Relaxed point defects in Cu2SiTe2Se (Cmc21)

Each is one defect in a periodic cell, named by the atoms that it adds and removes. Nearby atoms may have rearranged, and its site needn't be the most stable one. Unless it was free, the lattice is the bulk crystal's, which may come from another functional.

One interstitial S atom (Cu16SSe8Si8Te16, charge -2), loosely relaxed in r2SCAN:
49
Lattice="0 -7.0228 6.6955 0 -7.0228 -6.6955 12.3274 0 0" pbc="T T T"
S 4.959 -7.692 -5.603
Se 12.241 -9.418 -4.274
Te 8.028 -9.253 -4.22
Te 10.378 -5.839 -4.18
Te 2.178 -5.819 -4.134
Se 6.392 -5.575 -3.989
Si 5.904 -7.932 -3.682
Te 3.914 -9.67 -3.62
Cu 10.271 -8.298 -3.416
Cu 1.813 -8.249 -3.35
Si 0.095 -4.666 -3.377
Cu 4.329 -4.576 -3.267
Cu 8.37 -4.598 -3.232
Se 6.143 -8.051 -0.972
Se 0.021 -11.624 -0.871
Te 10.28 -8.23 -0.862
Se 12.324 -4.621 -0.893
Te 8.127 -11.791 -0.824
Te 1.969 -8.19 -0.786
Te 1.996 -1.253 -0.767
Te 10.256 -1.179 -0.836
Te 4.19 -11.762 -0.728
Te 4.146 -4.656 -0.728
Te 8.269 -4.686 -0.72
Cu 8.048 -9.318 -0.176
Cu 4.241 -9.262 -0.104
Si 12.255 -2.412 -0.058
Cu 8.05 -2.211 -0.077
Cu 1.958 -12.797 0.002
Cu 10.368 -12.757 -0.045
Si 12.301 -9.426 -0.009
Si 6.197 -5.932 -0.048
Cu 1.941 -5.76 0.01
Cu 10.43 -5.829 0.035
Si 6.114 -13.067 0.229
Cu 3.829 -2.497 0.547
Te 8.386 -9.332 2.338
Te 4.19 -9.259 2.432
Se 6.231 -5.927 2.365
Se 0.066 -9.476 2.466
Te 1.993 -5.888 2.551
Te 10.316 -5.787 2.581
Si 6.356 -8.157 3.115
Cu 10.49 -8.241 3.327
Cu 8.08 -4.68 3.327
Si 0.02 -4.572 3.335
Cu 1.992 -8.323 3.391
Cu 4.255 -5.14 3.465
Se 6.358 -8.094 5.329

One interstitial S atom (Cu16SSe8Si8Te16), loosely relaxed in r2SCAN:
49
Lattice="0 -7.0228 6.6955 0 -7.0228 -6.6955 12.3274 0 0" pbc="T T T"
S 4.761 -7.49 -5.378
Se 12.267 -9.426 -4.272
Te 8.047 -9.245 -4.22
Te 10.382 -5.842 -4.16
Te 2.153 -5.862 -4.11
Se 6.446 -5.54 -4.03
Te 4.018 -9.778 -3.853
Si 5.986 -7.899 -3.612
Cu 1.933 -8.385 -3.356
Cu 10.303 -8.298 -3.399
Si 0.084 -4.655 -3.377
Cu 4.328 -4.631 -3.304
Cu 8.394 -4.559 -3.23
Se 6.122 -8.051 -0.986
Se 0.006 -11.643 -0.879
Se 12.31 -4.629 -0.906
Te 8.135 -11.794 -0.802
Te 4.126 -11.733 -0.769
Te 1.995 -8.2 -0.823
Te 10.275 -8.241 -0.847
Te 4.133 -4.665 -0.753
Te 2.025 -1.245 -0.798
Te 10.286 -1.193 -0.838
Te 8.252 -4.677 -0.723
Cu 4.237 -9.256 -0.09
Cu 8.028 -9.31 -0.133
Cu 8.041 -2.2 -0.067
Cu 1.921 -12.821 0.026
Cu 10.372 -12.785 -0.013
Si 12.308 -9.444 -0.034
Si 6.192 -5.935 -0.017
Cu 1.925 -5.758 -0.02
Cu 10.411 -5.829 0.03
Si 12.292 -2.433 -0.048
Si 6.103 -13.038 0.193
Cu 4.292 -2.317 0.227
Se 0.055 -9.476 2.442
Te 8.348 -9.288 2.392
Se 6.209 -5.951 2.428
Te 4.165 -9.293 2.459
Te 1.941 -5.906 2.519
Te 10.272 -5.768 2.578
Si 6.293 -8.179 3.187
Cu 10.493 -8.217 3.321
Si 12.314 -4.578 3.338
Cu 1.958 -8.323 3.374
Cu 8.047 -4.665 3.358
Cu 4.192 -5.186 3.47
Se 6.208 -8.134 5.505

One interstitial S atom (Cu16SSe8Si8Te16, charge -1, atomic moments summing to 0.7 μB), loosely relaxed in r2SCAN:
49
Lattice="0 -7.0228 6.6955 0 -7.0228 -6.6955 12.3274 0 0" pbc="T T T"
S 4.807 -7.527 -5.466
Se 12.258 -9.419 -4.273
Te 8.033 -9.247 -4.216
Te 10.381 -5.841 -4.165
Te 2.167 -5.836 -4.129
Se 6.442 -5.557 -4.009
Te 3.967 -9.728 -3.763
Si 5.941 -7.914 -3.648
Cu 10.288 -8.295 -3.403
Si 0.091 -4.661 -3.382
Cu 1.874 -8.308 -3.349
Cu 4.341 -4.615 -3.286
Cu 8.394 -4.576 -3.216
Se 6.137 -8.064 -0.976
Se 0.002 -11.641 -0.881
Se 12.313 -4.63 -0.904
Te 8.13 -11.798 -0.81
Te 1.986 -8.199 -0.803
Te 10.282 -8.244 -0.849
Te 2.011 -1.25 -0.797
Te 10.269 -1.192 -0.83
Te 4.147 -11.736 -0.748
Te 4.141 -4.691 -0.744
Te 8.257 -4.68 -0.708
Cu 4.239 -9.252 -0.089
Cu 8.044 -9.319 -0.135
Si 12.279 -2.427 -0.057
Cu 8.03 -2.197 -0.065
Cu 1.93 -12.811 0.007
Cu 10.367 -12.781 -0.022
Si 12.308 -9.447 -0.024
Si 6.204 -5.95 -0.03
Cu 1.922 -5.762 -0.005
Cu 10.419 -5.834 0.032
Si 6.094 -13.042 0.213
Cu 4.182 -2.377 0.274
Se 0.055 -9.475 2.45
Te 8.359 -9.305 2.386
Se 6.223 -5.944 2.4
Te 4.174 -9.281 2.455
Te 1.973 -5.887 2.532
Te 10.294 -5.778 2.578
Si 6.311 -8.168 3.17
Cu 10.491 -8.229 3.331
Cu 8.065 -4.676 3.345
Si 0.002 -4.575 3.331
Cu 1.966 -8.313 3.368
Cu 4.231 -5.155 3.469
Se 6.232 -8.135 5.441
